Relaxed surfaces of ClAgIr2As2 (I4/mmm)

Miller indices refer to the conventional cell with roughly a = 4.0 Å, c = 16.4 Å. A slab's termination, or an adsorbate's site, needn't be the most stable one. Unless it was free, the lattice is the bulk crystal's, which may come from another functional.

A (001) slab (4 Ag, 8 As, 4 Cl and 8 Ir atoms), relaxed in r2SCAN with the first 10 atoms held:
24
Lattice="3.9267 0 0 0 7.8535 0 0 0 28.3108" pbc="T T F"
Ir 1.963 0 11.358
Ir 0 1.963 11.358
Ir 1.963 3.927 11.358
Ir 0 5.89 11.358
As 0 0 12.795
As 0 3.927 12.795
Ag 0 0 15.516
Cl 1.963 1.963 15.516
Ag 0 3.927 15.516
Cl 1.963 5.89 15.516
Cl 0.504 0.054 6.846
Cl 3.422 3.98 6.846
Ag 2.323 1.75 7.297
Ag 1.604 5.677 7.297
As 1.965 1.964 9.924
As 1.962 5.89 9.924
As 0 3.925 18.236
As 0 7.852 18.236
Ir 0 1.962 19.673
Ir 1.963 3.925 19.673
Ir 0 5.889 19.673
Ir 1.963 7.852 19.673
As 1.963 1.962 21.112
As 1.963 5.889 21.112

A (213) slab (14 Ag, 28 As, 14 Cl and 28 Ir atoms), relaxed in r2SCAN with the first 30 atoms held:
84
Lattice="8.7674 0 0 1.7587 17.4726 0 0 0 26.1494" pbc="T T F"
Ir 7.022 3.706 10.982
Ir 7.901 12.442 10.982
Ag 2.638 2.382 11.401
Ag 3.517 11.118 11.401
Ir 7.022 1.058 11.819
Ir 7.901 9.794 11.819
As 8.824 2.642 12.222
Cl 3.517 8.471 12.238
As 9.703 11.378 12.222
Cl 4.397 17.207 12.238
As 6.099 5.563 12.253
As 6.978 14.3 12.253
Ir 7.901 7.147 12.656
Ir 8.78 15.883 12.656
Ag 3.517 5.823 13.075
Ag 4.397 14.56 13.075
Ir 7.901 4.5 13.493
Ir 8.78 13.236 13.493
As 6.099 0.269 13.927
Cl 3.517 3.176 13.912
As 0.936 6.083 13.896
As 6.978 9.005 13.927
Cl 4.397 11.912 13.912
As 1.815 14.819 13.896
Ir 7.901 1.852 14.33
Ir 8.78 10.588 14.33
Ag 3.517 0.528 14.749
Ag 4.397 9.265 14.749
Ir 8.78 7.941 15.167
Ir 9.66 16.677 15.167
Cl 3.493 4.929 6.809
As 5.652 12.634 6.864
As 6.686 1.178 7.231
Ir 7.093 14.238 7.648
Ir 5.377 5.311 8.061
Ag 1.512 4.085 8.421
Ir 6.044 2.94 8.568
Ir 6.941 11.593 8.567
As 7.706 4.633 8.737
As 5.422 7.6 8.665
Ag 4.062 11.831 8.663
As 6.155 16.079 8.785
Cl 2.405 9.991 8.922
As 8.855 13.156 8.866
Cl 1.767 1.554 8.991
Ir 6.076 0.238 9.252
Ir 6.989 9.188 9.292
Ag 2.988 7.63 9.762
Ag 3.67 16.452 9.823
Ir 6.912 6.414 10.145
Ir 7.887 15.071 10.133
Cl 3.485 13.815 10.395
As 8.764 7.946 10.497
As 9.673 16.664 10.523
As 5.191 2.071 10.631
Cl 2.551 5.204 10.582
As 6.046 10.906 10.709
As 0.989 0.741 15.44
As 1.844 9.576 15.519
Cl 4.484 6.443 15.567
As 7.888 12.455 15.626
As 7.038 3.701 15.653
Cl 5.308 15.305 15.754
Ir 8.89 5.233 16.004
Ir 9.674 14.048 16.017
Ag 5.124 12.667 16.327
Ag 4.047 4.016 16.387
Ir 8.813 2.458 16.857
Ir 9.726 11.408 16.898
Cl 4.63 1.656 17.228
Cl 5.268 10.093 17.158
As 8.706 15.963 17.283
As 8.096 7.014 17.413
As 2.638 13.04 17.364
As 1.612 4.047 17.485
Ag 4.731 17.288 17.486
Ir 0.094 0.054 17.582
Ir 0.991 8.707 17.581
Ag 5.522 7.561 17.729
Ir 1.658 6.336 18.088
Ir 1.701 14.881 18.501
As 9.116 10.468 18.918
Cl 3.542 6.718 19.34
As 3.142 16.485 19.285

A (105) slab (10 Ag, 20 As, 10 Cl and 20 Ir atoms), relaxed in r2SCAN with the first 22 atoms held:
60
Lattice="7.8535 0 0 -1.9634 12.8657 0 0 0 27.0907" pbc="T T F"
As 0 3.616 11.469
As 3.927 3.616 11.469
Ir 0 1.19 11.642
Ir 3.927 1.19 11.642
Cl 1.963 6.873 12.276
Cl 5.89 6.873 12.276
Ir 0 12.557 12.911
Ir 3.927 12.557 12.911
As 0 10.131 13.084
As 3.927 10.131 13.084
Ag 0 5.375 13.545
Ag 3.927 5.375 13.545
As 0 0.62 14.007
As 3.927 0.62 14.007
Ir 1.963 11.059 14.18
Ir 5.89 11.059 14.18
Cl 1.963 3.877 14.814
Cl 5.89 3.877 14.814
Ir 0 9.561 15.449
Ir 3.927 9.561 15.449
As 0 7.134 15.622
As 3.927 7.134 15.622
Cl 5.895 12.119 7.276
Ir 1.964 5.736 7.907
Ir 5.891 5.746 7.926
As 1.962 3.319 7.992
As 5.893 3.33 7.994
Ag -0.137 11.234 8.7
Ag 4.071 11.234 8.7
As 0.007 6.655 8.837
As 3.921 6.655 8.839
Ir 0.003 4.257 9.128
Ir 3.925 4.257 9.128
Cl 1.966 9.971 9.244
Cl 5.893 9.632 9.979
Ir 5.89 2.712 10.349
Ir 1.963 2.709 10.351
As 1.963 0.281 10.548
As 5.89 0.281 10.547
Ag 0.03 8.209 11.035
Ag 3.898 8.211 11.036
Ag -0.03 2.542 16.055
Ag 3.955 2.54 16.055
As 1.963 10.47 16.543
As 5.891 10.47 16.543
Ir 1.963 8.039 16.741
Ir 5.89 8.042 16.74
Cl 1.96 1.119 17.111
Cl 5.887 0.78 17.846
Ir -0.003 6.494 17.963
Ir 3.928 6.494 17.963
As -0.007 4.095 18.254
As 3.933 4.095 18.252
Ag -1.827 12.382 18.39
Ag 1.819 12.382 18.39
As 1.96 7.421 19.096
As 5.891 7.432 19.099
Ir 1.963 5.005 19.165
Ir 5.889 5.015 19.184
Cl -0.005 11.497 19.815

A (112) slab (5 Ag, 10 As, 5 Cl and 10 Ir atoms), relaxed in r2SCAN:
30
Lattice="5.5532 0 0 0 8.7674 0 0 0 26.6585" pbc="T T F"
As 0 5.225 7.385
Ir 1.501 3.612 8.133
Ir 4.052 3.612 8.133
Cl 2.777 7.829 8.197
Ag 0 7.76 8.298
As 0 1.774 8.785
As 2.777 4.469 9.974
Ir 1.381 2.556 10.652
Ir 4.173 2.556 10.652
Ag 2.777 7.049 10.728
Cl 0 6.963 10.81
As 2.777 0.804 11.57
As 0 3.51 12.418
Ir 1.397 1.746 13.329
Ir 4.156 1.746 13.329
Ag 0 6.129 13.329
Cl 2.777 6.129 13.329
As 0 8.748 14.241
As 2.777 2.687 15.088
Cl 0 5.296 15.849
Ag 2.777 5.21 15.931
Ir 1.381 0.935 16.006
Ir 4.173 0.935 16.006
As 2.777 7.789 16.684
As 0 1.718 17.874
Ag 0 4.499 18.361
Cl 2.777 4.429 18.461
Ir 1.501 8.646 18.526
Ir 4.052 8.646 18.526
As 0 7.033 19.273

A (107) slab (12 Ag, 24 As, 12 Cl and 24 Ir atoms), relaxed in r2SCAN with the first 26 atoms held:
72
Lattice="7.8535 0 0 -1.9634 16.0637 0 0 0 26.5971" pbc="T T F"
Ag 1.963 13.65 11.266
Ag 5.89 13.65 11.266
As 0 2.354 11.561
As 3.927 2.354 11.561
Ir 0 4.778 11.774
Ir 3.927 4.778 11.774
Cl 0 11.97 12.282
Cl 3.927 11.97 12.282
Ir 1.963 3.098 12.79
Ir 5.89 3.098 12.79
As 1.963 5.522 13.003
As 5.89 5.522 13.003
Ag 1.963 10.29 13.299
Ag 5.89 10.29 13.299
As 1.963 15.059 13.594
As 5.89 15.059 13.594
Ir 0 1.418 13.807
Ir 3.927 1.418 13.807
Cl 0 8.61 14.315
Cl 3.927 8.61 14.315
Ir 0 15.802 14.823
Ir 3.927 15.802 14.823
As 1.963 2.162 15.036
As 5.89 2.162 15.036
Ag 1.963 6.931 15.331
Ag 5.89 6.931 15.331
As 0 9.199 7.513
As 3.928 9.191 7.521
Ir 0 11.589 7.842
Ir 3.928 11.585 7.843
Cl 5.887 2.026 7.945
Cl 1.927 2.034 7.952
Ag -0.027 3.54 8.452
Ir 1.963 9.924 8.792
Ir 5.891 9.924 8.794
As 1.964 12.336 8.899
As 5.89 12.337 8.902
Ag 3.914 1.013 9.326
Ag -0.005 0.753 9.378
As 3.927 5.746 9.528
As 0.001 5.791 9.551
Ir 0 8.2 9.738
Ir 3.927 8.187 9.744
Cl 0.033 15.263 10.239
Cl 3.905 15.263 10.245
Ir 1.972 6.488 10.772
Ir 5.882 6.487 10.772
As 1.967 8.907 10.998
As 5.887 8.906 10.999
As 1.967 11.674 15.598
As 5.886 11.673 15.599
Ir 1.972 14.093 15.825
Ir 5.881 14.092 15.825
Cl -0.033 5.317 16.358
Cl 3.948 5.317 16.352
Ir 0 12.38 16.859
Ir 3.927 12.393 16.853
As -0.001 14.79 17.047
As 3.927 14.834 17.069
Ag 1.969 3.763 17.219
Ag 5.902 3.504 17.271
As 1.963 8.243 17.695
As 5.889 8.244 17.698
Ir 1.963 10.656 17.803
Ir 5.89 10.657 17.805
Ag 1.99 0.977 18.145
Cl 0.036 2.483 18.645
Cl 3.93 2.491 18.652
Ir 0 8.991 18.755
Ir 3.925 8.996 18.754
As 0 11.381 19.084
As 3.926 11.389 19.076

A (101) slab (8 Ag, 16 As, 8 Cl and 16 Ir atoms), relaxed in r2SCAN with the first 22 atoms held:
48
Lattice="7.8535 0 0 -1.9634 8.5447 0 0 0 29.6867" pbc="T T F"
Ir 1.963 3.145 11.977
Ir 5.89 3.145 11.977
As 0 4.543 12.307
As 3.927 4.543 12.307
Ag 0 7.191 12.932
Ag 3.927 7.191 12.932
As 1.963 1.295 13.558
As 5.89 1.295 13.558
Ir 0 2.693 13.888
Ir 3.927 2.693 13.888
Cl 1.963 6.74 14.843
Cl 5.89 6.74 14.843
Ir 1.963 2.242 15.799
Ir 5.89 2.242 15.799
As 0 3.64 16.129
As 3.927 3.64 16.129
Ag 0 6.289 16.754
Ag 3.927 6.289 16.754
As 1.963 0.393 17.379
As 5.89 0.393 17.379
Ir 0 1.791 17.71
Ir 3.927 1.791 17.71
Cl 5.886 8.482 7.627
Ir 1.969 4.03 8.192
Ir 5.885 4.022 8.184
As -0.003 5.304 8.315
As 3.93 5.313 8.34
Ag -0.117 7.835 9.212
Ag 4.04 7.855 9.222
As 1.96 2.178 9.744
As 5.893 2.179 9.745
Ir -0.001 3.616 10.056
Ir 3.928 3.609 10.062
Cl 1.961 7.69 10.713
Cl 5.892 7.628 11.226
Cl 1.962 5.852 18.461
Cl 5.893 5.79 18.974
Ir 1.964 1.319 19.631
Ir 5.889 1.326 19.625
As 0.003 2.758 19.942
As 3.924 2.757 19.942
Ag 0.117 5.645 20.475
Ag 3.814 5.625 20.465
As 3.923 8.168 21.347
As 0.003 8.177 21.372
Ir -0.006 0.906 21.494
Ir 3.931 0.914 21.503
Cl 1.968 4.999 22.06

A (103) slab (10 Ag, 20 As, 10 Cl and 20 Ir atoms), relaxed in r2SCAN:
60
Lattice="7.8535 0 0 -1.9634 10.1907 0 0 0 30.422" pbc="T T F"
Ir 5.856 1.215 8.054
Ir 1.953 1.263 8.057
Cl 5.325 5.573 8.571
As -0.037 2.344 8.687
As 3.917 2.348 8.749
As 3.909 9.078 8.735
As -0.011 9.151 8.695
Cl 1.791 5.467 8.967
Ag -0.424 6.638 9.124
Ir -0.02 0.101 9.591
Ir 3.916 0.09 9.603
Ag 3.923 4.463 10.45
Ag 0.089 4.197 10.567
Ir -0.012 9.063 11.147
Ir 3.918 9.093 11.173
As 3.923 6.778 11.947
As 0.004 0.05 12.025
As 3.906 0.043 12.033
Cl 5.973 3.42 12.03
As -0.011 6.757 11.985
Cl 2.119 3.367 12.103
Ir 1.956 7.928 12.788
Ir 5.883 7.935 12.796
Ag 0.039 2.236 13.649
Ag 3.983 2.214 13.671
Ir -0.007 6.786 14.41
Ir 3.926 6.775 14.387
Cl 1.963 1.112 15.211
Cl 5.89 1.112 15.211
As -0.002 4.477 15.196
As 3.94 4.473 15.189
As 1.965 7.938 15.226
As 5.877 7.943 15.233
Ir 1.97 5.63 16.012
Ir 5.891 5.64 16.035
Ag 7.797 0.011 16.751
Ag 1.925 10.179 16.773
Ir 0.007 4.488 17.634
Ir 3.934 4.48 17.626
Cl -0.156 9.049 18.319
As 0.021 2.181 18.389
As 3.923 2.175 18.397
As 1.974 5.659 18.437
Cl 3.844 8.996 18.392
As 5.894 5.637 18.475
Ir 5.898 3.322 19.249
Ir 1.976 3.353 19.275
Ag 1.874 8.218 19.855
Ag 5.894 7.952 19.972
Ir 0.01 2.134 20.819
Ir 3.947 2.124 20.831
Ag 2.387 5.778 21.298
Cl 0.173 6.948 21.455
As 1.974 3.265 21.727
As 5.908 3.337 21.687
As 2 10.071 21.735
As 5.9 10.067 21.673
Cl 4.492 6.842 21.851
Ir 1.974 0.962 22.365
Ir 5.924 1.01 22.368

A (113) slab (9 Ag, 18 As, 9 Cl and 18 Ir atoms), relaxed in r2SCAN with the first 22 atoms held:
54
Lattice="5.5532 0 0 2.7766 18.6015 0 0 0 25.5493" pbc="T T F"
As 5.553 1.19 10.901
Cl 2.777 7.436 10.924
Ag 5.553 7.436 10.924
As 5.553 13.681 10.947
Ir 4.165 11.775 11.545
Ir 6.942 11.775 11.545
As 5.553 9.869 12.143
As 2.777 3.759 12.188
Cl 2.777 16.115 12.165
Ag 5.553 16.115 12.165
Ir 1.388 1.853 12.786
Ir 4.165 1.853 12.786
Ag 2.777 6.192 13.407
Cl 5.553 6.192 13.407
As 2.777 12.438 13.429
As 5.553 18.548 13.384
Ir 4.165 10.532 14.027
Ir 6.942 10.532 14.027
As 2.777 8.626 14.625
Ag 2.777 14.871 14.648
Cl 5.553 14.871 14.648
As 5.553 2.516 14.671
As 2.777 6.202 7.373
Cl 2.777 18.427 7.459
Ag 2.777 0.146 7.773
Ir 1.273 4.515 7.932
Ir 4.28 4.515 7.932
As 2.777 2.634 8.32
As 2.777 14.596 8.403
Cl 5.553 8.647 8.53
Ag 2.777 8.563 8.583
Ir 4.274 12.949 9.064
Ir 6.832 12.949 9.064
As 2.777 11.107 9.628
Ag 2.777 17.005 9.65
Cl 5.553 17.045 9.672
As 5.553 5.062 9.887
Ir 1.396 3.084 10.287
Ir 4.157 3.084 10.287
Ir 1.4 0.626 15.287
Ir 4.154 0.626 15.287
As 2.777 17.251 15.683
Ag 5.553 5.249 15.821
Cl 2.777 5.067 15.856
As 5.553 11.173 15.956
Ir 1.493 9.317 16.504
Ir 4.06 9.317 16.504
Cl 2.777 13.659 17.045
Ag 5.553 13.741 16.989
As 5.553 7.632 17.085
As 2.777 1.121 17.249
Ir 4.056 17.815 17.63
Ir 7.05 17.815 17.63
As 5.553 16.125 18.188

A (111) slab (16 Ag, 32 As, 16 Cl and 32 Ir atoms), relaxed in r2SCAN with the first 32 atoms held:
96
Lattice="11.1065 0 0 -2.7766 16.8623 0 0 0 25.3549" pbc="T T F"
As 0 2.227 11.072
As 5.553 2.227 11.072
Ir -1.388 12.075 11.308
Ir 1.388 12.075 11.308
Ir 4.165 12.075 11.308
Ir 6.942 12.075 11.308
As 2.777 5.061 11.545
As 8.33 5.061 11.545
Cl 0 7.745 11.993
Ag 2.777 7.745 11.993
Cl 5.553 7.745 11.993
Ag 8.33 7.745 11.993
As 2.777 10.43 12.441
As 8.33 10.43 12.441
Ir 1.388 3.415 12.677
Ir 4.165 3.415 12.677
Ir 6.942 3.415 12.677
Ir 9.718 3.415 12.677
As 0 13.264 12.914
As 5.553 13.264 12.914
Ag 0 15.948 13.362
Cl 2.777 15.948 13.362
Ag 5.553 15.948 13.362
Cl 8.33 15.948 13.362
As 2.777 1.77 13.81
As 8.33 1.77 13.81
Ir -1.388 11.618 14.047
Ir 1.388 11.618 14.047
Ir 4.165 11.618 14.047
Ir 6.942 11.618 14.047
As 0 4.604 14.283
As 5.553 4.604 14.283
As -0.254 13.704 7.257
As 5.299 13.704 7.257
Cl 2.369 7.797 7.657
Cl 7.922 7.797 7.657
Cl 0.275 0.196 7.858
Cl 5.829 0.196 7.858
As 2.72 3.252 8.116
As 8.274 3.252 8.116
Ir 3.011 5.623 8.247
Ir 8.564 5.623 8.247
Ag 1.248 15.464 8.26
Ag 6.801 15.464 8.26
Ir -1.633 12.441 8.607
Ir 3.921 12.441 8.607
Ir 1.372 12.618 8.629
Ir 6.925 12.618 8.629
As -0.258 5.615 8.873
As 5.296 5.615 8.873
Ag 0.851 8.08 9.658
Ag 6.404 8.08 9.658
As -0.015 10.899 9.661
As 5.538 10.899 9.661
Ir 1.318 4.064 9.865
Ir 6.871 4.064 9.865
Ir 4.119 3.869 9.979
Ir 9.672 3.869 9.979
As 2.773 13.793 10.242
As 8.326 13.793 10.242
Ag -2.439 16.542 10.416
Ag 3.115 16.542 10.416
Cl 0.165 16.31 10.66
Cl 5.718 16.31 10.66
Cl 2.612 7.383 14.695
Cl 8.165 7.383 14.695
Ag -0.338 7.151 14.938
Ag 5.215 7.151 14.938
As 0.004 9.901 15.113
As 5.557 9.901 15.113
Ir 1.434 2.962 15.376
Ir 6.988 2.962 15.376
Ir 4.236 2.767 15.49
Ir 9.789 2.767 15.49
As 2.791 12.794 15.694
As 8.345 12.794 15.694
Ag 1.926 15.613 15.697
Ag 7.479 15.613 15.697
As 0.258 1.216 16.482
As 5.811 1.216 16.482
Ir 1.404 11.075 16.726
Ir 6.958 11.075 16.726
Ir -1.144 11.252 16.747
Ir 4.409 11.252 16.747
Ir 2.543 1.208 17.108
Ir 8.096 1.208 17.108
Ag 1.528 8.229 17.095
Ag 7.082 8.229 17.095
As 2.833 3.579 17.239
As 8.386 3.579 17.239
Cl -0.275 6.635 17.497
Cl 5.278 6.635 17.497
Cl 0.407 15.896 17.698
Cl 5.961 15.896 17.698
As 3.031 9.989 18.098
As 8.584 9.989 18.098
